Relaxed structures from a DFT study of these cases:
- SiHCl3 adsorbed on amorphous Si3N4 with 4.3 NH2 and 4.3 NH per nm²
- the reaction N-H* + SiHCl3 → N-SiHCl2* + HCl on amorphous Si3N4 with 4.3 NH2 and 4.3 NH per nm²
- the reaction N-H* + SiHCl3 → N-SiCl3* + H2 on amorphous Si3N4 with 4.3 NH2 and 4.3 NH per nm²

They can include metastable forms and reference structures, such as a clean host or a free molecule. Learned potentials proposed many of the starting structures, and made any amorphous part.

A slab (Cl3H29N46Si32), relaxed in r2SCAN+rVV10 with the first 39 atoms held:
110
Lattice="10.7284 0 0 0.5929 10.8538 0 0 0 27.5" pbc="T T F"
H 2.188 4.547 6
H 5.754 2.33 6.18
H 10.494 4.26 6.169
H 3.997 7.335 6.398
H 6.981 8.052 6.418
H 3.483 2.948 6.589
H 6.258 10.457 6.727
H 5.228 4.858 6.786
Si 1.007 4.578 6.898
H 1.956 8.568 7.009
H 10.335 1.802 7.178
N 3.734 6.919 7.282
Si 5.192 1.868 7.478
N 3.711 2.662 7.536
N 8.811 6.255 7.483
H 2.967 10.382 7.474
N 5.474 0.144 7.553
H 8.732 0.884 7.606
H 11.187 8.916 7.608
N 0.959 6.191 7.706
Si 7.428 7.49 7.714
N 8.138 0.096 7.828
Si 4.791 5.75 7.882
Si 2.231 7.385 7.867
N 10.335 8.554 8.019
N 1.193 3.546 8.276
Si 10.277 6.88 8.401
N 3.258 10.443 8.433
Si 10.619 2.415 8.501
N 6.178 6.616 8.522
Si 6.696 0.455 8.708
N 6.376 2.136 8.84
Si 2.89 3.427 8.774
Si 9.291 9.658 8.783
Si 8.696 4.95 8.914
N 7.897 8.588 8.904
N 9.094 3.269 8.985
N 3.942 4.813 9.137
N 2.371 7.853 9.543
Si 2.254 0.796 9.611
N 0.534 1.141 9.564
Si 3.473 9.263 9.639
Si 7.491 3.033 9.843
N 9.796 5.969 9.791
N 7.277 4.75 9.9
N 3.071 2.261 9.995
N 4.974 8.64 9.991
Si 6.623 8.931 10.008
Si 6.407 6.204 10.219
N 7.103 10.533 10.34
N 9.651 10.519 10.302
Si 3.921 5.082 10.823
N 3.396 10.565 10.81
Si 10.526 0.261 10.899
Si 2 7.076 11.113
N 6.944 7.64 11.141
N 4.998 6.275 11.232
N 2.305 5.344 11.279
N 7.77 2.46 11.465
Si 10.049 5.752 11.454
Si 8.434 10.297 11.486
Si 3.644 2.439 11.62
N 4.639 3.774 11.596
Si 4.78 7.95 11.633
N 0.96 9.675 11.617
N 10.525 4.113 11.825
N 0.411 7.044 11.761
N 3.077 8.019 12.144
N 4.721 1.245 12.225
N 10.456 1.35 12.272
Si 9.423 2.779 12.271
N 8.966 8.822 12.312
Si 4.324 10.703 12.277
Si 1.463 4.261 12.39
Si 10.639 8.556 12.415
Si 6.428 1.739 12.528
H 5.085 4.003 12.477
N 8.75 6.044 12.531
N 2.212 2.692 12.579
Si 7.893 7.496 12.562
N 5.223 9.29 12.69
H 6.187 9.582 12.822
N 7.276 0.283 12.859
Si 2.134 9.356 12.855
H 8.491 5.274 13.141
Si 1.247 1.403 13.232
N 2.907 10.835 13.326
H 8.148 10.821 13.774
N 6.192 2.78 13.86
N 8.986 3.23 13.892
N 0.844 8.797 13.877
N 1.593 4.995 13.953
H 1.238 5.94 14.022
N 6.965 7.441 13.993
H 4.509 5.333 14.106
H 6.875 3.438 14.198
H 6.247 8.103 14.241
H 8.515 2.509 14.426
H 9.827 3.465 14.411
H 5.426 2.605 14.491
H 0.943 8.142 14.638
H 1.257 4.435 14.727
N 0.746 1.854 14.823
H 7.363 6.993 14.803
H 10.714 1.29 15.184
H 1.502 1.82 15.495
Si 4.309 5.314 15.551
Cl 3.478 3.576 16.241
Cl 3.265 6.938 16.193
Cl 6.137 5.361 16.496

A slab (Cl3H29N46Si32), relaxed in r2SCAN+rVV10 with the first 39 atoms held:
110
Lattice="10.7284 0 0 0.5929 10.8538 0 0 0 27.5" pbc="T T F"
H 2.188 4.547 6
H 5.754 2.33 6.18
H 10.494 4.26 6.169
H 3.997 7.335 6.398
H 6.981 8.052 6.418
H 3.483 2.948 6.589
H 6.258 10.457 6.727
H 5.228 4.858 6.786
Si 1.007 4.578 6.898
H 1.956 8.568 7.009
H 10.335 1.802 7.178
N 3.734 6.919 7.282
Si 5.192 1.868 7.478
N 3.711 2.662 7.536
N 8.811 6.255 7.483
H 2.967 10.382 7.474
N 5.474 0.144 7.553
H 8.732 0.884 7.606
H 11.187 8.916 7.608
N 0.959 6.191 7.706
Si 7.428 7.49 7.714
N 8.138 0.096 7.828
Si 4.791 5.75 7.882
Si 2.231 7.385 7.867
N 10.335 8.554 8.019
N 1.193 3.546 8.276
Si 10.277 6.88 8.401
N 3.258 10.443 8.433
Si 10.619 2.415 8.501
N 6.178 6.616 8.522
Si 6.696 0.455 8.708
N 6.376 2.136 8.84
Si 2.89 3.427 8.774
Si 9.291 9.658 8.783
Si 8.696 4.95 8.914
N 7.897 8.588 8.904
N 9.094 3.269 8.985
N 3.942 4.813 9.137
N 2.371 7.853 9.543
Si 2.264 0.794 9.615
N 0.545 1.14 9.554
Si 3.489 9.262 9.631
Si 7.493 3.031 9.839
N 9.806 5.959 9.792
N 7.276 4.744 9.893
N 3.076 2.262 9.996
N 4.981 8.624 9.997
Si 6.638 8.92 10.042
Si 6.427 6.206 10.22
N 7.101 10.534 10.339
N 9.644 10.538 10.303
Si 3.932 5.094 10.821
N 3.433 10.561 10.806
Si 10.527 0.27 10.884
Si 1.966 7.081 11.105
N 7.027 7.598 11.111
N 5.012 6.286 11.243
N 2.309 5.349 11.298
N 7.782 2.464 11.459
Si 10.025 5.76 11.459
Si 8.427 10.35 11.501
Si 3.666 2.441 11.615
N 4.643 3.785 11.586
Si 4.71 7.948 11.62
N 0.975 9.681 11.585
N 0.389 7.051 11.777
N 10.526 4.13 11.87
N 3.035 7.998 12.144
N 4.743 1.265 12.239
N 10.479 1.363 12.248
Si 9.413 2.763 12.287
Si 1.463 4.229 12.337
N 8.972 8.873 12.333
Si 4.378 10.705 12.269
Si 10.64 8.593 12.413
H 5.111 4.002 12.462
N 8.715 6.037 12.519
Si 6.447 1.778 12.553
N 2.225 2.699 12.572
Si 7.922 7.535 12.557
N 5.253 9.279 12.595
Si 2.142 9.378 12.837
N 7.383 0.39 12.894
Si 1.259 1.396 13.223
H 8.577 5.342 13.247
N 2.937 10.845 13.308
H 5.807 9.122 13.435
H 3.872 5.635 13.655
H 7.858 10.673 13.719
N 6.176 2.863 13.836
N 8.972 3.203 13.903
N 0.846 8.847 13.862
N 1.545 4.958 14.019
H 1.072 5.863 13.991
N 7.102 7.759 14.051
H 6.821 3.565 14.158
H 8.396 2.522 14.384
H 5.359 2.775 14.421
H 6.475 7.047 14.418
H 9.811 3.299 14.466
H 1.002 4.365 14.65
H 0.944 8.229 14.654
N 0.688 1.823 14.794
H 7.699 8.068 14.808
Si 3.329 5.319 14.978
H 10.629 1.253 15.082
H 1.391 1.789 15.52
Cl 3.304 3.388 15.765
Cl 5.285 5.733 15.905
Cl 2.328 6.711 16.162

A slab (Cl3H29N46Si32), relaxed in r2SCAN+rVV10 with the first 39 atoms held:
110
Lattice="10.7284 0 0 0.5929 10.8538 0 0 0 27.5" pbc="T T F"
H 2.188 4.547 6
H 5.754 2.33 6.18
H 10.494 4.26 6.169
H 3.997 7.335 6.398
H 6.981 8.052 6.418
H 3.483 2.948 6.589
H 6.258 10.457 6.727
H 5.228 4.858 6.786
Si 1.007 4.578 6.898
H 1.956 8.568 7.009
H 10.335 1.802 7.178
N 3.734 6.919 7.282
Si 5.192 1.868 7.478
N 3.711 2.662 7.536
N 8.811 6.255 7.483
H 2.967 10.382 7.474
N 5.474 0.144 7.553
H 8.732 0.884 7.606
H 11.187 8.916 7.608
N 0.959 6.191 7.706
Si 7.428 7.49 7.714
N 8.138 0.096 7.828
Si 4.791 5.75 7.882
Si 2.231 7.385 7.867
N 10.335 8.554 8.019
N 1.193 3.546 8.276
Si 10.277 6.88 8.401
N 3.258 10.443 8.433
Si 10.619 2.415 8.501
N 6.178 6.616 8.522
Si 6.696 0.455 8.708
N 6.376 2.136 8.84
Si 2.89 3.427 8.774
Si 9.291 9.658 8.783
Si 8.696 4.95 8.914
N 7.897 8.588 8.904
N 9.094 3.269 8.985
N 3.942 4.813 9.137
N 2.371 7.853 9.543
Si 2.264 0.793 9.614
N 0.545 1.14 9.553
Si 3.489 9.262 9.63
Si 7.493 3.031 9.839
N 9.807 5.958 9.792
N 7.275 4.744 9.892
N 3.076 2.262 9.996
N 4.98 8.623 9.997
Si 6.638 8.92 10.042
Si 6.428 6.206 10.22
N 7.101 10.534 10.339
N 9.644 10.537 10.303
Si 3.932 5.094 10.821
N 3.433 10.561 10.806
Si 10.527 0.27 10.884
Si 1.966 7.082 11.105
N 7.028 7.598 11.11
N 5.012 6.286 11.244
N 2.309 5.349 11.297
N 7.782 2.464 11.459
Si 10.025 5.76 11.459
Si 8.427 10.35 11.501
Si 3.666 2.44 11.615
N 4.643 3.785 11.587
Si 4.709 7.947 11.621
N 0.975 9.681 11.585
N 0.388 7.051 11.777
N 10.526 4.13 11.87
N 3.035 7.998 12.144
N 4.743 1.264 12.238
N 10.479 1.363 12.248
Si 9.412 2.763 12.288
Si 1.463 4.229 12.337
N 8.972 8.874 12.333
Si 4.378 10.705 12.268
Si 10.64 8.593 12.413
H 5.11 4.003 12.462
N 8.715 6.036 12.519
Si 6.446 1.777 12.553
N 2.225 2.699 12.572
Si 7.922 7.535 12.558
N 5.253 9.279 12.595
Si 2.141 9.378 12.837
N 7.383 0.39 12.893
Si 1.258 1.396 13.223
H 8.58 5.343 13.249
N 2.937 10.845 13.308
H 5.806 9.122 13.435
H 3.873 5.629 13.651
H 7.86 10.673 13.719
N 6.175 2.861 13.838
N 8.972 3.204 13.904
N 0.846 8.847 13.862
N 1.547 4.965 14.017
H 1.083 5.874 13.981
N 7.103 7.76 14.051
H 6.814 3.569 14.157
H 8.387 2.528 14.383
H 5.356 2.774 14.42
H 6.477 7.048 14.419
H 9.812 3.288 14.469
H 0.994 4.384 14.651
H 0.942 8.233 14.657
N 0.686 1.822 14.794
H 7.699 8.072 14.807
Si 3.328 5.317 14.974
H 10.629 1.25 15.082
H 1.388 1.796 15.521
Cl 3.298 3.388 15.765
Cl 5.288 5.726 15.898
Cl 2.334 6.714 16.159

A slab (Cl3H29N46Si32), relaxed in r2SCAN+rVV10 with the first 39 atoms held:
110
Lattice="10.7284 0 0 0.5929 10.8538 0 0 0 27.5" pbc="T T F"
H 2.188 4.547 6
H 5.754 2.33 6.18
H 10.494 4.26 6.169
H 3.997 7.335 6.398
H 6.981 8.052 6.418
H 3.483 2.948 6.589
H 6.258 10.457 6.727
H 5.228 4.858 6.786
Si 1.007 4.578 6.898
H 1.956 8.568 7.009
H 10.335 1.802 7.178
N 3.734 6.919 7.282
Si 5.192 1.868 7.478
N 3.711 2.662 7.536
N 8.811 6.255 7.483
H 2.967 10.382 7.474
N 5.474 0.144 7.553
H 8.732 0.884 7.606
H 11.187 8.916 7.608
N 0.959 6.191 7.706
Si 7.428 7.49 7.714
N 8.138 0.096 7.828
Si 4.791 5.75 7.882
Si 2.231 7.385 7.867
N 10.335 8.554 8.019
N 1.193 3.546 8.276
Si 10.277 6.88 8.401
N 3.258 10.443 8.433
Si 10.619 2.415 8.501
N 6.178 6.616 8.522
Si 6.696 0.455 8.708
N 6.376 2.136 8.84
Si 2.89 3.427 8.774
Si 9.291 9.658 8.783
Si 8.696 4.95 8.914
N 7.897 8.588 8.904
N 9.094 3.269 8.985
N 3.942 4.813 9.137
N 2.371 7.853 9.543
Si 2.254 0.791 9.619
N 0.533 1.134 9.563
Si 3.488 9.261 9.626
Si 7.494 3.031 9.843
N 9.804 5.948 9.785
N 7.273 4.743 9.887
N 3.08 2.252 9.987
N 4.98 8.63 9.999
Si 6.641 8.921 10.04
Si 6.43 6.203 10.217
N 7.103 10.533 10.347
N 9.645 10.505 10.328
Si 3.933 5.092 10.823
N 3.401 10.547 10.817
Si 10.51 0.293 10.911
Si 1.971 7.054 11.082
N 7.036 7.598 11.101
N 5.015 6.287 11.248
N 2.31 5.345 11.281
N 7.782 2.468 11.464
Si 10.03 5.742 11.452
Si 8.415 10.336 11.524
Si 3.656 2.45 11.61
N 4.648 3.786 11.585
Si 4.711 7.948 11.615
N 11.103 7.072 11.686
N 0.932 9.714 11.678
N 10.527 4.13 11.878
N 3.027 7.982 12.134
N 4.732 1.267 12.236
N 10.479 1.384 12.269
Si 9.421 2.784 12.306
Si 4.362 10.714 12.276
Si 1.466 4.276 12.409
Si 10.614 8.547 12.362
N 8.952 8.861 12.399
H 5.109 3.986 12.471
N 8.713 6.025 12.503
Si 6.443 1.778 12.55
N 2.23 2.707 12.556
Si 7.897 7.504 12.565
N 5.236 9.283 12.596
Si 2.167 9.362 12.811
N 7.364 0.383 12.9
Si 1.263 1.44 13.243
H 8.638 5.377 13.279
N 2.908 10.837 13.323
H 5.747 9.114 13.458
N 6.174 2.895 13.818
H 7.956 10.746 13.783
N 8.987 3.172 13.94
N 1.505 5.127 13.919
N 0.909 8.592 13.9
N 6.968 7.61 14.011
H 2.396 5.567 14.115
H 6.964 3.398 14.201
H 6.352 6.834 14.22
H 1.144 7.645 14.209
H 10.533 10.613 14.248
H 9.803 3.504 14.442
H 8.638 2.382 14.478
H 5.473 2.665 14.507
H 1.235 4.579 14.727
N 0.839 1.992 14.814
H 7.507 7.832 14.84
H 10.783 1.566 15.297
Si 10.84 9.65 15.324
H 1.624 1.992 15.456
Cl 9.684 7.99 15.889
Cl 1.859 9.691 16.434
Cl 9.119 0.194 16.641

A slab (Cl3H29N46Si32), relaxed in r2SCAN+rVV10 with the first 39 atoms held:
110
Lattice="10.7284 0 0 0.5929 10.8538 0 0 0 27.5" pbc="T T F"
H 2.188 4.547 6
H 5.754 2.33 6.18
H 10.494 4.26 6.169
H 3.997 7.335 6.398
H 6.981 8.052 6.418
H 3.483 2.948 6.589
H 6.258 10.457 6.727
H 5.228 4.858 6.786
Si 1.007 4.578 6.898
H 1.956 8.568 7.009
H 10.335 1.802 7.178
N 3.734 6.919 7.282
Si 5.192 1.868 7.478
N 3.711 2.662 7.536
N 8.811 6.255 7.483
H 2.967 10.382 7.474
N 5.474 0.144 7.553
H 8.732 0.884 7.606
H 11.187 8.916 7.608
N 0.959 6.191 7.706
Si 7.428 7.49 7.714
N 8.138 0.096 7.828
Si 4.791 5.75 7.882
Si 2.231 7.385 7.867
N 10.335 8.554 8.019
N 1.193 3.546 8.276
Si 10.277 6.88 8.401
N 3.258 10.443 8.433
Si 10.619 2.415 8.501
N 6.178 6.616 8.522
Si 6.696 0.455 8.708
N 6.376 2.136 8.84
Si 2.89 3.427 8.774
Si 9.291 9.658 8.783
Si 8.696 4.95 8.914
N 7.897 8.588 8.904
N 9.094 3.269 8.985
N 3.942 4.813 9.137
N 2.371 7.853 9.543
Si 2.26 0.795 9.615
N 0.538 1.137 9.561
Si 3.485 9.26 9.627
Si 7.496 3.029 9.839
N 9.803 5.96 9.788
N 7.274 4.74 9.892
N 3.076 2.261 9.997
N 4.978 8.622 9.989
Si 6.637 8.918 10.036
Si 6.423 6.199 10.215
N 7.1 10.53 10.344
N 9.642 10.521 10.316
Si 3.916 5.098 10.822
N 3.424 10.558 10.808
Si 10.523 0.268 10.897
Si 1.962 7.069 11.1
N 7.032 7.591 11.1
N 5.012 6.282 11.246
N 2.29 5.348 11.265
N 7.788 2.46 11.46
Si 10.041 5.742 11.451
Si 8.422 10.339 11.511
Si 3.652 2.449 11.621
N 4.629 3.794 11.597
Si 4.704 7.943 11.606
N 0.963 9.68 11.605
N 10.532 4.113 11.835
N 11.109 7.057 11.76
N 3.037 7.996 12.138
N 4.742 1.271 12.235
N 10.48 1.353 12.271
Si 9.436 2.773 12.278
Si 4.382 10.708 12.257
Si 1.47 4.263 12.4
Si 10.635 8.578 12.422
N 8.956 8.863 12.375
Si 6.448 1.777 12.543
H 5.077 4.024 12.479
N 8.728 6.023 12.514
Si 7.919 7.507 12.542
N 2.223 2.693 12.582
N 5.261 9.278 12.575
Si 2.143 9.369 12.829
N 7.38 0.389 12.898
Si 1.269 1.398 13.229
H 8.582 5.321 13.231
N 2.947 10.827 13.318
H 5.856 9.145 13.384
H 7.856 10.68 13.729
N 6.19 2.864 13.837
N 9.006 3.197 13.911
N 0.86 8.821 13.871
N 1.622 4.983 13.955
N 7.021 7.638 14.029
H 1.307 5.935 14.068
H 6.913 3.464 14.199
H 6.377 6.882 14.235
H 8.569 2.436 14.421
H 5.371 2.781 14.416
H 9.85 3.435 14.423
H 0.952 8.177 14.643
N 0.79 1.825 14.836
H 1.386 4.413 14.755
H 7.596 7.793 14.849
H 3.945 8.53 14.877
H 10.744 1.269 15.182
H 1.549 1.724 15.501
Cl 5.56 10.793 15.769
Si 4.302 9.225 16.114
Cl 2.635 9.897 17.064
Cl 5.265 7.904 17.337

A slab (Cl2H28N46Si32), relaxed in r2SCAN+rVV10 with the first 39 atoms held:
108
Lattice="10.7284 0 0 0.5929 10.8538 0 0 0 27.5" pbc="T T F"
H 2.188 4.547 6
H 5.754 2.33 6.18
H 10.494 4.261 6.169
H 3.997 7.335 6.398
H 6.981 8.052 6.417
H 3.483 2.948 6.589
H 6.258 10.457 6.727
H 5.228 4.859 6.786
Si 1.007 4.577 6.898
H 1.956 8.568 7.009
H 10.335 1.802 7.178
N 3.734 6.919 7.282
Si 5.192 1.868 7.478
N 3.711 2.662 7.536
N 8.811 6.255 7.483
H 2.967 10.382 7.474
N 5.474 0.144 7.553
H 8.732 0.884 7.605
H 11.187 8.916 7.608
N 0.959 6.191 7.706
Si 7.428 7.49 7.714
N 8.138 0.096 7.828
Si 4.791 5.75 7.882
Si 2.231 7.385 7.867
N 10.335 8.554 8.019
N 1.193 3.546 8.275
Si 10.277 6.88 8.401
N 3.258 10.443 8.433
Si 10.619 2.415 8.501
N 6.178 6.616 8.522
Si 6.697 0.455 8.707
N 6.376 2.136 8.839
Si 2.889 3.427 8.774
Si 9.291 9.658 8.783
Si 8.696 4.95 8.914
N 7.897 8.588 8.904
N 9.094 3.269 8.985
N 3.942 4.813 9.137
N 2.371 7.853 9.543
Si 2.263 0.795 9.616
N 0.54 1.135 9.553
Si 3.489 9.261 9.631
Si 7.497 3.029 9.838
N 9.803 5.961 9.784
N 7.276 4.742 9.894
N 3.066 2.269 10.009
N 4.983 8.625 10.002
Si 6.642 8.916 10.044
Si 6.426 6.202 10.217
N 7.102 10.532 10.344
N 9.644 10.522 10.313
Si 3.922 5.098 10.824
N 3.434 10.562 10.804
Si 10.525 0.272 10.892
Si 1.965 7.072 11.104
N 7.046 7.586 11.099
N 5.014 6.286 11.246
N 2.299 5.344 11.288
Si 10.034 5.753 11.443
N 7.79 2.462 11.457
Si 8.424 10.344 11.51
Si 3.651 2.451 11.634
N 4.63 3.795 11.604
Si 4.7 7.945 11.618
N 0.966 9.689 11.61
N 10.527 4.125 11.83
N 11.108 7.059 11.758
N 3.032 8.003 12.131
N 4.742 1.273 12.245
N 10.485 1.367 12.252
Si 9.43 2.773 12.277
Si 4.383 10.707 12.262
Si 1.447 4.248 12.382
Si 10.639 8.585 12.421
N 8.961 8.87 12.373
Si 6.451 1.782 12.547
H 5.102 4.024 12.473
N 8.736 6.029 12.522
Si 7.923 7.515 12.55
N 2.226 2.711 12.617
N 5.268 9.277 12.586
Si 2.148 9.372 12.837
N 7.386 0.395 12.898
Si 1.26 1.39 13.242
H 8.579 5.313 13.224
N 2.951 10.835 13.309
H 5.738 9.108 13.47
H 7.847 10.677 13.72
N 6.206 2.874 13.833
N 9.016 3.224 13.904
N 0.862 8.818 13.873
N 1.385 4.974 13.983
H 0.707 5.735 13.993
N 7.062 7.649 14.048
H 6.916 3.509 14.162
H 6.476 6.871 14.325
H 8.541 2.491 14.42
H 5.379 2.832 14.405
H 9.877 3.41 14.415
H 0.978 8.157 14.628
N 0.675 1.71 14.828
H 7.642 7.912 14.834
H 10.618 1.117 15.067
Cl 3.976 6.44 15.061
Si 2.41 5.114 15.311
H 1.371 1.635 15.558
Cl 3.329 3.359 15.856
H 1.659 5.619 16.472

A slab (Cl2H28N46Si32), relaxed in r2SCAN+rVV10 with the first 39 atoms held:
108
Lattice="10.7284 0 0 0.5929 10.8538 0 0 0 27.5" pbc="T T F"
H 2.188 4.547 6
H 5.754 2.33 6.18
H 10.494 4.26 6.169
H 3.997 7.335 6.398
H 6.981 8.052 6.418
H 3.483 2.948 6.589
H 6.258 10.457 6.727
H 5.228 4.858 6.786
Si 1.007 4.578 6.898
H 1.956 8.568 7.009
H 10.335 1.802 7.178
N 3.734 6.919 7.282
Si 5.192 1.868 7.478
N 3.711 2.662 7.536
N 8.811 6.255 7.483
H 2.967 10.382 7.474
N 5.474 0.144 7.553
H 8.732 0.884 7.606
H 11.187 8.916 7.608
N 0.959 6.191 7.706
Si 7.428 7.49 7.714
N 8.138 0.096 7.828
Si 4.791 5.75 7.882
Si 2.231 7.385 7.867
N 10.335 8.554 8.019
N 1.193 3.546 8.275
Si 10.277 6.88 8.401
N 3.258 10.443 8.433
Si 10.619 2.415 8.501
N 6.178 6.616 8.522
Si 6.696 0.455 8.708
N 6.376 2.136 8.839
Si 2.89 3.427 8.774
Si 9.291 9.658 8.783
Si 8.696 4.95 8.914
N 7.897 8.588 8.904
N 9.094 3.269 8.985
N 3.942 4.813 9.137
N 2.371 7.853 9.543
Si 2.261 0.795 9.616
N 0.538 1.136 9.559
Si 3.487 9.262 9.629
Si 7.497 3.029 9.837
N 9.803 5.96 9.787
N 7.273 4.74 9.891
N 3.071 2.264 10.002
N 4.979 8.625 10.001
Si 6.639 8.916 10.041
Si 6.424 6.2 10.216
N 7.1 10.53 10.344
N 9.643 10.518 10.316
Si 3.918 5.099 10.822
N 3.428 10.559 10.806
Si 10.524 0.265 10.896
Si 1.96 7.073 11.097
N 7.04 7.587 11.097
N 5.011 6.285 11.248
N 2.29 5.345 11.267
Si 10.033 5.747 11.449
N 7.791 2.459 11.456
Si 8.422 10.338 11.511
Si 3.652 2.451 11.626
N 4.627 3.797 11.601
Si 4.698 7.945 11.617
N 0.965 9.679 11.609
N 10.528 4.116 11.831
N 11.108 7.056 11.763
N 3.031 7.99 12.145
N 4.74 1.271 12.24
N 10.481 1.359 12.262
Si 9.43 2.771 12.275
Si 4.379 10.707 12.261
Si 1.456 4.251 12.377
Si 10.633 8.581 12.429
N 8.955 8.863 12.377
Si 6.45 1.778 12.544
H 5.092 4.023 12.474
N 8.722 6.021 12.51
Si 7.915 7.508 12.547
N 2.22 2.705 12.593
N 5.264 9.278 12.585
Si 2.142 9.368 12.844
N 7.385 0.392 12.898
Si 1.266 1.392 13.228
H 8.593 5.327 13.239
N 2.945 10.834 13.311
H 5.743 9.114 13.463
H 7.854 10.678 13.724
N 6.201 2.866 13.831
H 1.388 6.07 13.774
N 9.011 3.215 13.903
N 1.497 5.068 13.925
N 0.857 8.817 13.875
N 7.032 7.632 14.037
H 6.911 3.498 14.166
H 6.402 6.875 14.271
H 8.558 2.482 14.438
H 5.366 2.829 14.391
H 9.843 3.489 14.416
H 0.95 8.198 14.667
N 0.769 1.798 14.83
H 7.607 7.832 14.845
H 10.638 1.35 15.119
H 1.478 1.601 15.526
Si 1.778 4.744 15.552
Cl 3.418 3.541 15.914
H 0.682 4.184 16.351
Cl 2.2 6.572 16.429

A slab (Cl3H27N46Si32), relaxed in r2SCAN+rVV10 with the first 39 atoms held:
108
Lattice="10.7284 0 0 0.5929 10.8538 0 0 0 27.5" pbc="T T F"
H 2.188 4.547 6
H 5.754 2.33 6.18
H 10.494 4.261 6.169
H 3.997 7.335 6.398
H 6.981 8.052 6.417
H 3.483 2.948 6.589
H 6.258 10.457 6.727
H 5.228 4.859 6.786
Si 1.007 4.577 6.898
H 1.956 8.568 7.009
H 10.335 1.802 7.178
N 3.734 6.919 7.282
Si 5.192 1.868 7.478
N 3.711 2.662 7.536
N 8.811 6.255 7.483
H 2.967 10.382 7.474
N 5.474 0.144 7.553
H 8.732 0.884 7.605
H 11.187 8.916 7.608
N 0.959 6.191 7.706
Si 7.428 7.49 7.714
N 8.138 0.096 7.828
Si 4.791 5.75 7.882
Si 2.231 7.385 7.867
N 10.335 8.554 8.019
N 1.193 3.546 8.275
Si 10.277 6.88 8.401
N 3.258 10.443 8.433
Si 10.619 2.415 8.501
N 6.178 6.616 8.522
Si 6.697 0.455 8.707
N 6.376 2.136 8.839
Si 2.889 3.427 8.774
Si 9.291 9.658 8.783
Si 8.696 4.95 8.914
N 7.897 8.588 8.904
N 9.094 3.269 8.985
N 3.942 4.813 9.137
N 2.371 7.853 9.543
Si 2.264 0.796 9.616
N 0.542 1.135 9.551
Si 3.489 9.261 9.631
Si 7.495 3.03 9.838
N 9.803 5.961 9.784
N 7.275 4.742 9.893
N 3.064 2.27 10.01
N 4.984 8.627 10.004
Si 6.643 8.916 10.045
Si 6.427 6.203 10.217
N 7.103 10.532 10.344
N 9.645 10.526 10.31
Si 3.923 5.097 10.824
N 3.435 10.562 10.804
Si 10.526 0.272 10.889
Si 1.964 7.072 11.105
N 7.047 7.587 11.102
N 5.013 6.286 11.241
N 2.3 5.343 11.292
Si 10.031 5.755 11.443
N 7.785 2.465 11.459
Si 8.426 10.347 11.508
Si 3.652 2.451 11.634
N 4.63 3.795 11.607
Si 4.701 7.944 11.618
N 0.968 9.69 11.608
N 10.523 4.125 11.831
N 11.107 7.06 11.757
N 3.033 8.003 12.131
N 4.742 1.271 12.242
N 10.486 1.369 12.246
Si 9.426 2.773 12.278
Si 4.384 10.705 12.26
Si 1.442 4.244 12.377
Si 10.641 8.587 12.421
N 8.965 8.874 12.367
Si 6.449 1.782 12.548
H 5.094 4.027 12.479
N 8.729 6.027 12.518
N 2.228 2.711 12.622
Si 7.93 7.52 12.551
N 5.271 9.276 12.587
Si 2.148 9.372 12.838
N 7.388 0.398 12.897
Si 1.258 1.387 13.242
H 8.588 5.318 13.232
N 2.953 10.835 13.308
H 5.717 9.1 13.481
H 7.854 10.681 13.721
N 6.194 2.866 13.841
N 9.012 3.221 13.904
N 0.863 8.818 13.872
N 1.375 4.96 13.986
H 0.672 5.692 14.039
N 7.102 7.672 14.067
H 6.896 3.504 14.179
H 8.529 2.491 14.416
H 5.37 2.803 14.418
H 9.871 3.397 14.421
H 6.624 6.857 14.428
H 0.967 8.167 14.638
N 0.656 1.693 14.822
Cl 4.19 6.142 14.751
H 7.678 8.059 14.803
H 10.593 1.102 15.043
Si 2.483 5.114 15.234
H 1.335 1.615 15.566
Cl 3.197 3.361 16.009
Cl 1.574 6.162 16.737
